Relaxed structures from a DFT study of F at the coincidence interface of Rh(111) with N-terminated wurtzite AlN(000-1)

They can include metastable forms and reference structures, such as a clean host or a free molecule. Learned potentials proposed many of the starting structures, and made any amorphous part.

A periodic cell (Al36FN36Rh83), relaxed in r2SCAN with the first 30 atoms held:
156
Lattice="8.0621 4.6547 0 -8.0621 4.6547 0 0 0 25.6194" pbc="T T T"
N -0.891 1.541 21.264
N -3.59 3.099 21.264
N 1.785 3.099 21.264
N -6.266 4.657 21.264
N -0.891 4.657 21.264
N 4.484 4.657 21.264
N -3.579 6.196 21.264
N 1.796 6.196 21.264
N -0.902 7.754 21.264
Al -2.676 1.566 21.894
Al 2.699 1.566 21.894
Al -0.02 3.099 21.894
Al 5.354 3.098 21.894
Al -2.676 4.632 21.894
Al 2.699 4.632 21.894
Al 0.011 6.221 21.894
Al 2.667 7.753 21.894
Al 0.012 9.287 21.894
Rh -1.791 3.099 24.238
Rh 3.584 3.099 24.238
Rh 0.897 7.754 24.238
Rh -0.451 0.773 24.287
Rh -4.474 3.101 24.287
Rh 0.9 3.101 24.287
Rh -5.821 5.422 24.287
Rh -3.138 5.429 24.287
Rh -0.447 5.422 24.287
Rh 2.237 5.428 24.287
Rh 4.928 5.422 24.287
Rh -1.787 7.756 24.287
Rh -3.085 2.307 0.847
Rh -0.404 2.341 0.846
Rh 2.29 2.306 0.846
Rh -1.774 4.647 0.849
Rh 3.6 4.647 0.849
Rh -0.398 6.961 0.848
Rh 2.284 6.996 0.849
Rh -7.15 4.648 0.85
Rh -4.441 4.649 0.862
Rh 0.932 4.649 0.858
Rh 6.308 4.65 0.861
Rh -3.091 6.995 0.851
Rh -1.715 1.549 3.037
Rh 0.968 1.547 3.036
Rh -5.757 3.878 3.04
Rh -3.068 3.87 3.041
Rh -0.382 3.879 3.039
Rh 2.305 3.869 3.04
Rh 4.992 3.881 3.04
Rh -4.402 6.201 3.043
Rh -1.722 6.205 3.036
Rh 0.97 6.203 3.038
Rh 3.653 6.202 3.033
Rh -0.381 8.525 3.04
Rh -0.351 0.776 5.239
Rh -4.378 3.099 5.238
Rh -1.693 3.097 5.239
Rh 0.995 3.097 5.242
Rh 3.68 3.098 5.236
Rh -5.722 5.425 5.241
Rh -3.031 5.425 5.249
Rh -0.351 5.427 5.235
Rh 2.337 5.429 5.231
Rh 5.02 5.427 5.243
Rh -1.694 7.755 5.24
Rh 0.991 7.759 5.245
Rh -3.003 2.336 7.44
Rh -0.314 2.32 7.44
Rh 2.364 2.327 7.438
Rh -7.042 4.647 7.434
Rh -4.354 4.648 7.448
Rh -1.658 4.648 7.438
Rh 1.021 4.651 7.439
Rh 3.72 4.656 7.428
Rh 6.403 4.653 7.437
Rh -3.012 6.971 7.434
Rh -0.326 6.977 7.436
Rh 2.368 6.967 7.419
Rh 1.047 1.546 9.642
Rh -5.682 3.896 9.597
Rh -0.263 3.88 9.64
Rh 2.398 3.866 9.595
Rh 5.083 3.919 9.603
Rh -4.304 6.192 9.632
Rh -1.65 6.177 9.642
Rh 1.075 6.185 9.628
Rh 3.755 6.21 9.634
Rh -0.313 8.492 9.648
Rh -1.591 1.565 9.655
Rh -2.955 3.839 9.676
Rh 3.809 3.134 11.733
Rh 1.087 7.77 11.725
Rh -0.292 0.631 11.841
Rh -4.464 3.111 11.808
Rh 2.451 5.367 11.792
Rh -5.608 5.48 11.809
Rh -0.267 5.573 11.834
Rh 5.155 5.632 11.837
Rh -1.775 7.735 11.783
Rh -1.243 3.088 11.857
Rh -2.868 5.233 11.857
F 1.59 3.042 12.106
N -0.287 3.092 13.818
N 5.267 3.09 13.769
N 2.574 4.697 13.809
N -5.486 6.13 13.821
N 2.593 7.745 13.797
N -2.822 4.689 13.885
N 7.948 4.675 13.863
N -0.115 6.17 13.864
N 5.237 6.159 13.873
Al 1.592 3.087 14.052
Al -1.046 1.532 14.428
Al -3.676 3.097 14.385
Al -6.378 4.63 14.393
Al 4.349 4.628 14.38
Al -1.041 4.655 14.424
Al -3.715 6.214 14.39
Al 1.685 6.203 14.385
Al -0.999 7.749 14.371
N 1.684 3.093 16.166
N -0.991 1.535 16.318
N -3.662 3.095 16.289
N -6.357 4.631 16.291
N 4.388 4.631 16.283
N -0.99 4.655 16.317
N -3.675 6.214 16.29
N 1.706 6.21 16.286
N -0.982 7.75 16.277
Al 2.582 1.568 16.826
Al -0.07 3.095 16.841
Al 2.583 4.62 16.823
Al 5.293 3.096 16.878
Al 7.981 4.642 16.877
Al -2.778 4.655 16.879
Al -0.08 6.202 16.875
Al 5.282 6.189 16.879
Al 2.612 7.748 16.88
N 2.634 4.64 18.749
N 2.634 1.553 18.751
N -0.044 3.097 18.761
N 5.329 3.097 18.777
N -2.74 4.649 18.779
N 8.016 4.644 18.777
N -0.046 6.205 18.776
N 5.322 6.199 18.779
N 2.641 7.751 18.778
Al -0.937 1.545 19.351
Al -3.629 3.097 19.362
Al 1.743 3.097 19.353
Al -0.936 4.649 19.35
Al 4.429 4.648 19.353
Al -6.31 4.655 19.352
Al -3.633 6.2 19.353
Al 1.752 6.193 19.352
Al -0.94 7.751 19.363

A periodic cell (Al36FN36Rh84), relaxed in r2SCAN with the first 30 atoms held:
157
Lattice="8.0621 4.6547 0 -8.0621 4.6547 0 0 0 25.6194" pbc="T T T"
N -0.891 1.541 21.264
N -3.59 3.099 21.264
N 1.785 3.099 21.264
N -6.266 4.657 21.264
N -0.891 4.657 21.264
N 4.484 4.657 21.264
N -3.579 6.196 21.264
N 1.796 6.196 21.264
N -0.902 7.754 21.264
Al -2.676 1.566 21.894
Al 2.699 1.566 21.894
Al -0.02 3.099 21.894
Al 5.354 3.098 21.894
Al -2.676 4.632 21.894
Al 2.699 4.632 21.894
Al 0.011 6.221 21.894
Al 2.667 7.753 21.894
Al 0.012 9.287 21.894
Rh -1.791 3.099 24.238
Rh 3.584 3.099 24.238
Rh 0.897 7.754 24.238
Rh -0.451 0.773 24.287
Rh -4.474 3.101 24.287
Rh 0.9 3.101 24.287
Rh -5.821 5.422 24.287
Rh -3.138 5.429 24.287
Rh -0.447 5.422 24.287
Rh 2.237 5.428 24.287
Rh 4.928 5.422 24.287
Rh -1.787 7.756 24.287
Rh -3.124 2.306 0.834
Rh -0.442 2.341 0.834
Rh 2.251 2.306 0.834
Rh -7.188 4.646 0.833
Rh -4.48 4.649 0.845
Rh -1.813 4.647 0.832
Rh 0.895 4.649 0.844
Rh 3.562 4.647 0.834
Rh 6.27 4.649 0.845
Rh -3.129 6.996 0.832
Rh -0.436 6.961 0.832
Rh 2.246 6.995 0.835
Rh -1.784 1.55 3.015
Rh 0.895 1.547 3.011
Rh -5.83 3.879 3.015
Rh -3.141 3.868 3.01
Rh -0.451 3.879 3.013
Rh 2.238 3.865 3.015
Rh 4.924 3.881 3.01
Rh -4.474 6.2 3.013
Rh -1.792 6.201 2.998
Rh 0.903 6.199 3.01
Rh 3.582 6.201 3.009
Rh -0.451 8.524 3.013
Rh -0.451 0.77 5.209
Rh -4.476 3.098 5.197
Rh -1.789 3.097 5.2
Rh 0.894 3.098 5.21
Rh 3.578 3.093 5.201
Rh -5.824 5.424 5.208
Rh -3.13 5.425 5.196
Rh -0.454 5.43 5.195
Rh 2.234 5.429 5.197
Rh 4.923 5.42 5.197
Rh -1.797 7.745 5.195
Rh 0.892 7.756 5.2
Rh -3.142 2.315 7.375
Rh -0.462 2.322 7.379
Rh 2.244 2.331 7.38
Rh -7.162 4.638 7.379
Rh 6.262 4.628 7.394
Rh -4.46 4.654 7.394
Rh -1.792 4.654 7.381
Rh 0.879 4.665 7.394
Rh 3.579 4.656 7.375
Rh -3.133 6.972 7.381
Rh -0.456 6.974 7.382
Rh 2.245 6.974 7.374
Rh -1.769 1.481 9.531
Rh 0.892 1.545 9.477
Rh -5.784 3.926 9.53
Rh 2.169 3.882 9.532
Rh -3.133 3.854 9.583
Rh -0.485 3.876 9.584
Rh 4.906 3.878 9.582
Rh -4.462 6.227 9.585
Rh -1.796 6.199 9.648
Rh 0.907 6.213 9.582
Rh 3.58 6.199 9.569
Rh -0.437 8.496 9.585
Rh -1.753 2.833 11.644
Rh 3.33 3.191 11.644
Rh 1.099 7.92 11.643
F 0.893 1.546 11.79
Rh -4.453 3.064 11.786
Rh 4.88 5.414 11.785
Rh 2.25 5.466 11.784
Rh -2.782 5.087 11.9
Rh -0.337 5.903 11.899
Rh -2.266 7.611 11.899
Rh 0.617 3.593 11.954
Rh 7.318 4.94 11.954
Rh -5.26 5.412 11.954
N -5.356 3.097 13.828
N 2.676 4.666 13.827
N 5.364 6.184 13.827
N 0.015 3.13 13.893
N 8.024 4.647 13.891
N -2.676 4.66 13.936
N -5.357 6.17 13.892
N -0.017 6.206 13.936
N -2.686 7.736 13.936
Al -0.905 1.567 14.399
Al -3.578 3.093 14.396
Al 1.812 3.094 14.398
Al -6.286 4.632 14.398
Al 4.47 4.646 14.396
Al -0.891 4.657 14.449
Al -3.581 6.192 14.449
Al 1.791 6.209 14.396
Al -0.907 7.754 14.448
N -0.899 1.56 16.3
N -3.581 3.094 16.303
N 1.804 3.094 16.299
N -6.282 4.64 16.299
N -0.895 4.648 16.343
N 4.473 4.649 16.302
N -3.586 6.2 16.343
N 1.793 6.206 16.302
N -0.896 7.755 16.343
Al 0.007 3.1 16.892
Al 5.37 3.1 16.9
Al -2.688 4.645 16.9
Al 2.687 4.652 16.887
Al 8.056 4.655 16.892
Al -5.378 6.193 16.892
Al 0.003 6.204 16.9
Al 5.371 6.201 16.887
Al 2.689 7.751 16.887
N 0 0 18.786
N 0.003 3.096 18.786
N 5.371 3.101 18.793
N -2.688 4.646 18.793
N 2.687 4.649 18.782
N -5.378 6.2 18.786
N 0.004 6.204 18.793
N 5.376 6.202 18.782
N 2.687 7.754 18.782
Al -0.894 1.547 19.368
Al -3.586 3.097 19.368
Al 1.791 3.098 19.368
Al -6.271 4.651 19.369
Al -0.893 4.651 19.366
Al 4.479 4.653 19.368
Al -3.583 6.198 19.366
Al 1.794 6.2 19.368
Al -0.898 7.755 19.366

A periodic cell (Al36FN36Rh83), relaxed in r2SCAN with the first 30 atoms held:
156
Lattice="8.0621 4.6547 0 -8.0621 4.6547 0 0 0 25.6194" pbc="T T T"
N -0.891 1.541 21.264
N -3.59 3.099 21.264
N 1.785 3.099 21.264
N -6.266 4.657 21.264
N -0.891 4.657 21.264
N 4.484 4.657 21.264
N -3.579 6.196 21.264
N 1.796 6.196 21.264
N -0.902 7.754 21.264
Al -2.676 1.566 21.894
Al 2.699 1.566 21.894
Al -0.02 3.099 21.894
Al 5.354 3.098 21.894
Al -2.676 4.632 21.894
Al 2.699 4.632 21.894
Al 0.011 6.221 21.894
Al 2.667 7.753 21.894
Al 0.012 9.287 21.894
Rh -1.791 3.099 24.238
Rh 3.584 3.099 24.238
Rh 0.897 7.754 24.238
Rh -0.451 0.773 24.287
Rh -4.474 3.101 24.287
Rh 0.9 3.101 24.287
Rh -5.821 5.422 24.287
Rh -3.138 5.429 24.287
Rh -0.447 5.422 24.287
Rh 2.237 5.428 24.287
Rh 4.928 5.422 24.287
Rh -1.787 7.756 24.287
Rh -3.119 2.312 0.844
Rh -0.438 2.346 0.846
Rh 2.254 2.312 0.845
Rh -7.183 4.653 0.844
Rh -1.808 4.652 0.841
Rh 3.565 4.653 0.846
Rh -3.126 7.001 0.846
Rh -0.432 6.969 0.845
Rh 2.251 7.001 0.846
Rh -4.474 4.656 0.858
Rh 0.897 4.655 0.854
Rh 6.273 4.656 0.857
Rh -1.781 1.559 3.032
Rh 0.904 1.559 3.027
Rh -5.82 3.888 3.031
Rh -3.13 3.878 3.029
Rh -0.445 3.888 3.034
Rh 2.241 3.879 3.029
Rh 4.93 3.889 3.032
Rh -4.461 6.209 3.042
Rh -1.784 6.212 3.023
Rh 0.907 6.212 3.029
Rh 3.584 6.208 3.038
Rh -0.443 8.54 3.041
Rh -0.439 0.788 5.233
Rh -4.466 3.113 5.233
Rh -1.779 3.112 5.231
Rh 0.901 3.11 5.233
Rh 3.59 3.114 5.231
Rh -5.822 5.44 5.227
Rh -3.132 5.44 5.224
Rh -0.44 5.437 5.223
Rh 2.252 5.439 5.23
Rh 4.941 5.44 5.228
Rh -1.785 7.763 5.226
Rh 0.906 7.765 5.226
Rh -3.106 2.353 7.431
Rh 2.227 2.353 7.428
Rh -7.156 4.672 7.417
Rh -4.47 4.672 7.435
Rh -1.778 4.661 7.404
Rh 0.911 4.663 7.423
Rh 3.605 4.676 7.421
Rh 6.292 4.67 7.428
Rh -3.136 6.992 7.409
Rh -0.439 6.985 7.417
Rh 2.265 6.993 7.406
Rh -0.438 2.363 7.463
Rh -1.73 1.585 9.618
Rh 0.897 1.591 9.636
Rh -5.836 3.921 9.61
Rh -3.147 3.863 9.621
Rh 2.247 3.862 9.608
Rh 4.948 3.919 9.609
Rh -4.465 6.222 9.609
Rh 3.622 6.222 9.636
Rh -1.868 6.256 9.582
Rh 1.026 6.258 9.576
Rh -0.456 8.529 9.616
F -0.45 4.662 9.981
Rh -1.758 3.11 11.671
Rh 3.61 3.099 11.714
Rh 0.887 7.765 11.709
Rh -0.373 0.694 11.8
Rh -4.592 3.094 11.817
Rh 0.797 3.104 11.809
Rh -3.056 5.316 11.805
Rh 2.318 5.315 11.804
Rh -5.743 5.528 11.816
Rh 5.008 5.551 11.833
Rh -1.874 7.757 11.806
Rh -0.333 5.483 11.94
N -0.008 3.077 13.844
N -2.707 4.647 13.831
N 2.663 4.645 13.833
N 8.043 4.649 13.824
N -5.397 6.157 13.835
N -2.684 7.726 13.82
N 2.697 7.729 13.833
N 5.345 6.145 13.854
N -0.026 6.164 13.869
Al -0.916 1.53 14.375
Al -3.583 3.074 14.368
Al 1.774 3.073 14.359
Al -6.285 4.62 14.375
Al -0.918 4.619 14.397
Al 4.457 4.612 14.381
Al -3.599 6.182 14.375
Al 1.779 6.185 14.382
Al -0.905 7.739 14.376
N -0.909 1.534 16.285
N -3.584 3.082 16.281
N 1.788 3.081 16.277
N -6.283 4.626 16.283
N -0.911 4.627 16.299
N 4.464 4.622 16.288
N -3.595 6.19 16.284
N 1.78 6.191 16.288
N -0.9 7.74 16.284
Al -0.005 3.08 16.869
Al -2.7 4.635 16.874
Al 2.675 4.633 16.869
Al -5.386 6.185 16.865
Al -0.01 6.185 16.87
Al 5.364 6.182 16.866
Al -2.694 7.736 16.872
Al 2.683 7.737 16.868
Al -0.01 9.291 16.87
N -0.004 3.089 18.772
N -2.694 4.641 18.775
N 2.682 4.64 18.772
N -5.379 6.193 18.77
N -0.005 6.194 18.772
N 5.37 6.192 18.771
N -2.692 7.743 18.773
N 2.683 7.744 18.771
N -0.004 9.296 18.772
Al -0.899 1.537 19.358
Al -3.589 3.09 19.359
Al 1.785 3.09 19.359
Al -6.273 4.644 19.358
Al -0.899 4.644 19.358
Al 4.475 4.643 19.358
Al -3.587 6.192 19.359
Al 1.788 6.192 19.358
Al -0.902 7.745 19.359

A periodic cell (Al36FN36Rh83), relaxed in r2SCAN with the first 30 atoms held:
156
Lattice="8.0621 4.6547 0 -8.0621 4.6547 0 0 0 25.6194" pbc="T T T"
N -0.891 1.541 21.264
N -3.59 3.099 21.264
N 1.785 3.099 21.264
N -6.266 4.657 21.264
N -0.891 4.657 21.264
N 4.484 4.657 21.264
N -3.579 6.196 21.264
N 1.796 6.196 21.264
N -0.902 7.754 21.264
Al -2.676 1.566 21.894
Al 2.699 1.566 21.894
Al -0.02 3.099 21.894
Al 5.354 3.098 21.894
Al -2.676 4.632 21.894
Al 2.699 4.632 21.894
Al 0.011 6.221 21.894
Al 2.667 7.753 21.894
Al 0.012 9.287 21.894
Rh -1.791 3.099 24.238
Rh 3.584 3.099 24.238
Rh 0.897 7.754 24.238
Rh -0.451 0.773 24.287
Rh -4.474 3.101 24.287
Rh 0.9 3.101 24.287
Rh -5.821 5.422 24.287
Rh -3.138 5.429 24.287
Rh -0.447 5.422 24.287
Rh 2.237 5.428 24.287
Rh 4.928 5.422 24.287
Rh -1.787 7.756 24.287
Rh -3.127 2.305 0.844
Rh -0.446 2.34 0.841
Rh 2.246 2.304 0.841
Rh -7.192 4.645 0.843
Rh -1.818 4.645 0.844
Rh 3.558 4.644 0.844
Rh -3.134 6.994 0.844
Rh -0.441 6.959 0.844
Rh 2.241 6.994 0.845
Rh -4.486 4.646 0.857
Rh 0.89 4.649 0.857
Rh 6.265 4.647 0.856
Rh -1.793 1.544 3.026
Rh 0.886 1.543 3.027
Rh -5.835 3.877 3.031
Rh -3.142 3.862 3.04
Rh -0.46 3.876 3.029
Rh 2.228 3.865 3.028
Rh 4.91 3.872 3.039
Rh -4.483 6.197 3.028
Rh -1.802 6.198 3.026
Rh 0.892 6.204 3.041
Rh 3.573 6.197 3.027
Rh -0.461 8.521 3.031
Rh -0.46 0.764 5.23
Rh -4.5 3.09 5.228
Rh -1.811 3.091 5.223
Rh 0.88 3.088 5.223
Rh 3.575 3.093 5.22
Rh -5.841 5.419 5.229
Rh -3.151 5.421 5.233
Rh -0.465 5.418 5.227
Rh 2.227 5.418 5.226
Rh 4.913 5.422 5.23
Rh -1.802 7.743 5.229
Rh 0.879 7.749 5.229
Rh -3.164 2.325 7.413
Rh -0.472 2.302 7.404
Rh 2.222 2.31 7.389
Rh -4.519 4.647 7.44
Rh -1.815 4.643 7.414
Rh 0.875 4.626 7.429
Rh 3.582 4.643 7.407
Rh 6.271 4.647 7.44
Rh -7.181 4.665 7.446
Rh -3.153 6.966 7.425
Rh -0.466 6.972 7.418
Rh 2.209 6.963 7.416
Rh 2.291 3.874 9.549
Rh -1.789 1.526 9.596
Rh -3.201 3.84 9.603
Rh -5.876 3.923 9.615
Rh -0.553 3.921 9.6
Rh 4.922 3.893 9.617
Rh -4.46 6.174 9.621
Rh -1.798 6.184 9.638
Rh 0.906 6.192 9.611
Rh 3.546 6.181 9.632
Rh -0.471 8.522 9.617
F 0.922 2.241 9.934
Rh -1.849 3.045 11.7
Rh 3.541 3.045 11.706
Rh 0.857 7.728 11.7
Rh -0.427 0.621 11.834
Rh -4.626 3.07 11.81
Rh -3.1 5.282 11.819
Rh 2.257 5.285 11.806
Rh -5.806 5.487 11.828
Rh -0.407 5.49 11.809
Rh 4.951 5.472 11.806
Rh -1.951 7.715 11.823
Rh 0.676 2.939 11.935
N 0.008 0.015 13.844
N -5.343 3.094 13.838
N -2.687 4.667 13.838
N 2.689 4.668 13.828
N -5.373 6.198 13.832
N 0 6.188 13.826
N 5.377 6.189 13.817
N 0.04 3.11 13.893
N -2.651 7.751 13.851
Al -0.89 1.555 14.384
Al -3.567 3.098 14.373
Al 1.817 3.109 14.395
Al -6.254 4.647 14.376
Al 4.488 4.646 14.371
Al -0.891 4.653 14.385
Al -3.575 6.207 14.377
Al 1.798 6.206 14.373
Al -0.875 7.756 14.379
N -0.892 1.553 16.29
N -3.566 3.099 16.283
N 1.814 3.102 16.3
N -6.261 4.647 16.284
N -0.892 4.65 16.291
N 4.485 4.648 16.281
N -3.578 6.208 16.286
N 1.797 6.208 16.283
N -0.877 7.755 16.287
Al -5.363 3.099 16.867
Al 0.012 3.101 16.869
Al -8.052 4.654 16.87
Al -2.681 4.653 16.871
Al 2.698 4.656 16.874
Al -5.365 6.201 16.875
Al 0.008 6.202 16.873
Al 5.382 6.201 16.872
Al -2.675 7.755 16.866
N -2.682 1.548 18.773
N -5.369 3.099 18.77
N 0.005 3.1 18.772
N -8.055 4.651 18.772
N -2.682 4.651 18.773
N 2.695 4.653 18.775
N -5.368 6.202 18.776
N 0.006 6.203 18.774
N -2.682 7.755 18.77
Al -0.889 1.547 19.359
Al -3.58 3.1 19.359
Al 1.795 3.1 19.358
Al -6.264 4.652 19.36
Al -0.89 4.653 19.359
Al 4.486 4.653 19.36
Al -3.576 6.201 19.359
Al 1.798 6.202 19.36
Al -0.892 7.755 19.359

A periodic cell (Al36FN36Rh84), relaxed in r2SCAN with the first 30 atoms held:
157
Lattice="8.0621 4.6547 0 -8.0621 4.6547 0 0 0 25.6194" pbc="T T T"
N -0.891 1.541 21.264
N -3.59 3.099 21.264
N 1.785 3.099 21.264
N -6.266 4.657 21.264
N -0.891 4.657 21.264
N 4.484 4.657 21.264
N -3.579 6.196 21.264
N 1.796 6.196 21.264
N -0.902 7.754 21.264
Al -2.676 1.566 21.894
Al 2.699 1.566 21.894
Al -0.02 3.099 21.894
Al 5.354 3.098 21.894
Al -2.676 4.632 21.894
Al 2.699 4.632 21.894
Al 0.011 6.221 21.894
Al 2.667 7.753 21.894
Al 0.012 9.287 21.894
Rh -1.791 3.099 24.238
Rh 3.584 3.099 24.238
Rh 0.897 7.754 24.238
Rh -0.451 0.773 24.287
Rh -4.474 3.101 24.287
Rh 0.9 3.101 24.287
Rh -5.821 5.422 24.287
Rh -3.138 5.429 24.287
Rh -0.447 5.422 24.287
Rh 2.237 5.428 24.287
Rh 4.928 5.422 24.287
Rh -1.787 7.756 24.287
Rh -3.124 2.307 0.837
Rh -0.441 2.341 0.837
Rh 2.252 2.305 0.837
Rh -7.187 4.646 0.837
Rh -1.814 4.646 0.836
Rh 3.561 4.647 0.837
Rh 6.269 4.649 0.847
Rh -3.13 6.995 0.838
Rh -0.436 6.96 0.837
Rh 2.246 6.997 0.837
Rh -4.48 4.649 0.85
Rh 0.895 4.649 0.851
Rh -1.785 1.548 3.018
Rh 0.898 1.546 3.014
Rh -5.828 3.881 3.021
Rh -3.139 3.867 3.021
Rh -0.452 3.878 3.019
Rh 2.237 3.869 3.019
Rh 4.921 3.88 3.018
Rh -4.471 6.202 3.021
Rh -1.795 6.199 3.014
Rh 0.9 6.202 3.019
Rh 3.582 6.205 3.014
Rh -0.45 8.521 3.018
Rh -0.447 0.77 5.2
Rh -4.478 3.098 5.225
Rh -1.794 3.093 5.207
Rh 0.895 3.094 5.209
Rh 3.585 3.099 5.207
Rh -5.825 5.422 5.224
Rh -3.139 5.426 5.225
Rh -0.454 5.426 5.209
Rh 2.24 5.428 5.209
Rh 4.923 5.427 5.199
Rh -1.796 7.75 5.2
Rh 0.89 7.754 5.207
Rh -3.145 2.315 7.408
Rh -0.445 2.309 7.39
Rh 2.255 2.332 7.384
Rh -4.481 4.649 7.437
Rh -1.794 4.628 7.383
Rh 0.894 4.649 7.393
Rh 6.268 4.649 7.394
Rh -7.17 4.658 7.407
Rh 3.589 4.659 7.391
Rh -3.129 6.973 7.407
Rh -0.464 6.978 7.391
Rh 2.219 6.987 7.383
Rh -1.783 1.533 9.563
Rh 0.925 1.567 9.591
Rh -3.157 3.819 9.617
Rh -5.863 3.916 9.617
Rh -0.451 3.89 9.558
Rh 2.222 3.864 9.559
Rh 4.929 3.889 9.564
Rh -4.426 6.211 9.617
Rh -1.791 6.161 9.591
Rh 0.907 6.191 9.559
Rh 3.544 6.217 9.591
Rh -0.467 8.524 9.563
Rh -1.626 3.012 11.673
Rh 3.567 3.285 11.674
Rh 0.732 7.647 11.673
Rh 0.878 3.126 11.79
Rh -0.42 5.421 11.79
Rh 2.218 5.397 11.79
Rh 0.017 0.727 11.872
Rh -4.818 3.158 11.86
Rh -3.026 5.104 11.857
Rh -5.606 5.681 11.859
Rh 4.726 5.853 11.87
Rh -2.067 7.368 11.871
F 6.266 4.649 12.217
N 0.016 3.101 13.821
N 2.676 4.662 13.82
N -0.007 6.185 13.819
N 0.037 0.024 13.904
N -5.359 3.107 13.888
N -2.705 4.66 13.886
N -5.377 6.181 13.887
N 5.329 6.22 13.904
N -2.682 7.704 13.904
Al -0.906 1.557 14.387
Al -3.588 3.112 14.436
Al 1.795 3.097 14.384
Al -6.258 4.646 14.436
Al -0.899 4.646 14.384
Al 4.474 4.637 14.387
Al -3.594 6.19 14.436
Al 1.788 6.205 14.384
Al -0.884 7.755 14.387
N -0.904 1.558 16.296
N -3.583 3.104 16.332
N 1.795 3.098 16.293
N -6.266 4.646 16.332
N -0.898 4.647 16.292
N 4.473 4.637 16.296
N -3.589 6.198 16.332
N 1.789 6.204 16.292
N -0.883 7.754 16.296
Al -0.001 0.002 16.878
Al 0 3.1 16.879
Al 2.685 4.649 16.879
Al -2.685 4.65 16.898
Al -5.377 6.203 16.898
Al 0.001 6.2 16.879
Al 5.369 6.198 16.878
Al -2.682 7.75 16.878
Al 2.686 7.75 16.897
N 2.686 1.551 18.791
N 0 3.099 18.778
N -2.683 4.649 18.791
N 2.687 4.649 18.778
N 0.001 6.202 18.778
N 5.375 6.199 18.779
N -2.685 7.754 18.779
N 2.685 7.75 18.791
N -0.002 9.306 18.779
Al -0.896 1.545 19.362
Al -3.584 3.096 19.364
Al 1.788 3.1 19.366
Al -6.271 4.652 19.364
Al -0.892 4.652 19.366
Al 4.481 4.651 19.362
Al -3.58 6.201 19.363
Al 1.792 6.198 19.366
Al -0.897 7.754 19.362
